Relaxed point defects in Ta4SiC2 (Cmcm)

Each is one defect in a periodic cell, named by the atoms that it adds and removes. Nearby atoms may have rearranged, and its site needn't be the most stable one. Unless it was free, the lattice is the bulk crystal's, which may come from another functional.

V in place of one Ta atom (C20Si10Ta39V), relaxed in r2SCAN:
70
Lattice="-8.2077 -5.1995 0 16.4155 0 0 0 0 11.0099" pbc="T T T"
Ta -1.639 -5.186 0.027
Ta 1.646 -5.185 0.027
Ta 8.211 -5.186 0.003
C -1.643 -1.414 0.682
C 1.65 -1.414 0.682
C 4.927 -1.416 0.683
C 8.211 -1.417 0.693
C 11.496 -1.416 0.683
Ta -3.281 -2.784 1.218
Ta 0.004 -2.773 1.219
Ta 3.289 -2.783 1.218
Ta 6.569 -2.782 1.22
Ta 9.853 -2.781 1.22
Si -1.631 -4.097 2.748
Si 1.639 -4.097 2.747
Si -4.924 -4.086 2.763
Si 4.931 -4.087 2.763
Si 8.211 -4.082 2.76
Ta 1.644 -0.786 2.755
Ta 4.928 -0.789 2.759
Ta 8.211 -0.808 2.777
Ta 11.495 -0.789 2.76
Ta 14.779 -0.786 2.755
Ta -3.277 -2.792 4.288
Ta 0.004 -2.783 4.292
Ta 3.284 -2.792 4.288
Ta 6.577 -2.782 4.312
Ta 9.845 -2.782 4.312
C -1.636 -1.419 4.824
C 1.643 -1.419 4.824
C 4.924 -1.424 4.828
C 11.498 -1.424 4.829
C 8.211 -1.446 4.885
Ta 8.211 -5.177 5.528
Ta 3.286 -0.003 5.504
Ta 6.58 -0.011 5.524
Ta 9.842 -0.012 5.525
Ta 13.136 -0.003 5.503
C -3.272 -3.784 6.196
C 0.004 -3.782 6.199
C 3.279 -3.785 6.196
C 6.586 -3.754 6.201
C 9.836 -3.754 6.201
V 8.211 -2.456 6.668
Ta -1.634 -2.412 6.724
Ta 1.641 -2.412 6.724
Ta 4.913 -2.422 6.726
Ta 11.509 -2.423 6.726
Ta -6.578 -4.37 8.248
Ta 6.585 -4.37 8.248
Si 6.625 -1.159 8.177
Si 9.797 -1.159 8.177
Si 0.004 -1.089 8.248
Ta -3.253 -4.437 8.261
Ta 0.003 -4.407 8.271
Ta 3.261 -4.437 8.261
Si 3.275 -1.089 8.254
Si 13.148 -1.089 8.254
Ta -1.638 -2.409 9.788
Ta 1.646 -2.409 9.788
Ta 4.936 -2.395 9.777
Ta 8.211 -2.404 9.791
Ta 11.486 -2.395 9.777
C -3.284 -3.767 10.319
C 0.004 -3.772 10.334
C 3.292 -3.768 10.319
C 6.567 -3.765 10.329
C 9.855 -3.765 10.329
Ta -4.921 -5.195 10.997
Ta 4.928 -5.195 10.996

V in place of one Si atom (C20Si9Ta40V), relaxed in r2SCAN:
70
Lattice="-8.2077 -5.1995 0 16.4155 0 0 0 0 11.0099" pbc="T T T"
C -1.641 -1.442 0.674
C 1.648 -1.442 0.674
C 4.916 -1.409 0.687
C 8.211 -1.389 0.657
C 11.506 -1.409 0.687
Ta -3.306 -2.798 1.225
Ta 0.003 -2.806 1.204
Ta 3.313 -2.798 1.225
Ta 6.596 -2.749 1.203
Ta 9.827 -2.749 1.203
Si -5.021 -4.113 2.754
Si -1.644 -4.083 2.754
Si 1.651 -4.082 2.754
Si 5.028 -4.113 2.754
V 8.212 -4.064 2.755
Ta 1.596 -0.85 2.753
Ta 4.907 -0.762 2.754
Ta 8.211 -0.775 2.754
Ta 11.516 -0.761 2.754
Ta 14.828 -0.849 2.753
Ta -3.306 -2.797 4.283
Ta 0.003 -2.806 4.303
Ta 3.313 -2.797 4.283
Ta 6.596 -2.748 4.305
Ta 9.827 -2.748 4.305
C -1.641 -1.441 4.833
C 1.648 -1.442 4.833
C 4.916 -1.408 4.821
C 11.506 -1.408 4.821
C 8.211 -1.389 4.851
Ta -1.645 -5.192 5.526
Ta 1.652 -5.192 5.526
Ta 0.004 -0.011 5.539
Ta 3.27 -0.007 5.514
Ta 13.152 -0.006 5.515
C -3.294 -3.776 6.19
C 0.003 -3.78 6.202
C 3.301 -3.776 6.19
C 6.573 -3.771 6.189
C 9.849 -3.77 6.189
Ta -1.643 -2.421 6.734
Ta 1.65 -2.421 6.735
Ta 4.926 -2.402 6.73
Ta 8.211 -2.406 6.741
Ta 11.496 -2.402 6.73
Ta -6.566 -4.407 8.259
Ta -3.293 -4.407 8.259
Ta 0.003 -4.405 8.259
Ta 3.3 -4.407 8.259
Ta 6.573 -4.407 8.259
Si 0.004 -1.108 8.259
Si 3.28 -1.106 8.259
Si 6.564 -1.095 8.259
Si 9.858 -1.094 8.259
Si 13.143 -1.106 8.259
Ta -1.643 -2.421 9.783
Ta 1.65 -2.421 9.783
Ta 4.927 -2.402 9.787
Ta 8.211 -2.406 9.777
Ta 11.496 -2.402 9.787
C -3.294 -3.776 10.328
C 0.003 -3.781 10.316
C 3.301 -3.776 10.327
C 6.573 -3.771 10.328
C 9.849 -3.771 10.328
Ta -1.645 -5.193 10.991
Ta 1.652 -5.193 10.992
Ta 0.004 -0.012 10.977
Ta 3.27 -0.007 11.004
Ta 13.152 -0.007 11.004

V in place of one C atom (C19Si10Ta40V), relaxed in r2SCAN:
70
Lattice="-8.2077 -5.1995 0 16.4155 0 0 0 0 11.0099" pbc="T T T"
Ta 8.215 -5.141 0.007
Ta -4.968 -5.177 0.054
Ta 4.982 -5.147 0.07
C 11.579 -1.402 0.611
C -1.655 -1.37 0.691
C 1.639 -1.387 0.704
C 4.875 -1.411 0.707
V 8.605 -0.289 0.953
Ta -3.277 -2.764 1.21
Ta 3.261 -2.783 1.22
Ta -0.021 -2.686 1.195
Ta 6.563 -2.72 1.213
Ta 9.901 -2.713 1.193
Si -1.556 -4.161 2.67
Si -4.939 -4.084 2.688
Si 4.905 -4.102 2.665
Si 8.212 -3.998 2.705
Ta 11.401 -0.773 2.724
Si 1.478 -4.143 2.808
Ta 1.617 -0.759 2.781
Ta 4.921 -0.784 2.781
Ta 14.782 -0.74 2.773
Ta 8.116 -1.033 3.052
Ta -3.282 -2.816 4.248
Ta 6.506 -2.906 4.344
Ta 9.861 -2.875 4.337
Ta -0.038 -2.782 4.317
Ta 3.258 -2.819 4.255
C 1.63 -1.454 4.819
C 4.907 -1.475 4.821
C 11.494 -1.461 4.784
C -1.679 -1.441 4.811
C 8.196 -1.542 5.03
Ta 3.279 -0.05 5.521
Ta 9.832 -0.05 5.524
Ta 13.116 -0.046 5.524
Ta -0.012 -0.071 5.567
Ta 6.549 -0.066 5.592
C 3.271 -3.799 6.134
C -3.283 -3.818 6.155
C -0.009 -3.816 6.203
C 6.543 -3.845 6.249
C 9.856 -3.847 6.228
Ta 11.507 -2.464 6.697
Ta -1.656 -2.449 6.712
Ta 1.638 -2.444 6.718
Ta 4.924 -2.433 6.731
Ta 8.198 -2.54 6.81
Ta -3.295 -4.436 8.23
Ta 3.336 -4.37 8.197
Si 3.281 -1.144 8.238
Si 6.579 -1.089 8.238
Si 9.882 -1.128 8.157
Si 13.133 -1.134 8.206
Ta -6.566 -4.469 8.282
Ta 6.557 -4.45 8.306
Ta 0.019 -4.406 8.3
Si -0.011 -1.153 8.253
Ta 11.508 -2.466 9.717
Ta -1.642 -2.402 9.784
Ta 1.637 -2.385 9.792
Ta 4.957 -2.374 9.777
Ta 8.23 -2.346 9.803
C -3.317 -3.751 10.302
C 9.856 -3.757 10.315
C 3.378 -3.681 10.289
C 6.581 -3.733 10.335
C 0.018 -3.867 10.411
Ta 10.238 -0.07 10.479
Ta -1.872 -5.153 10.908
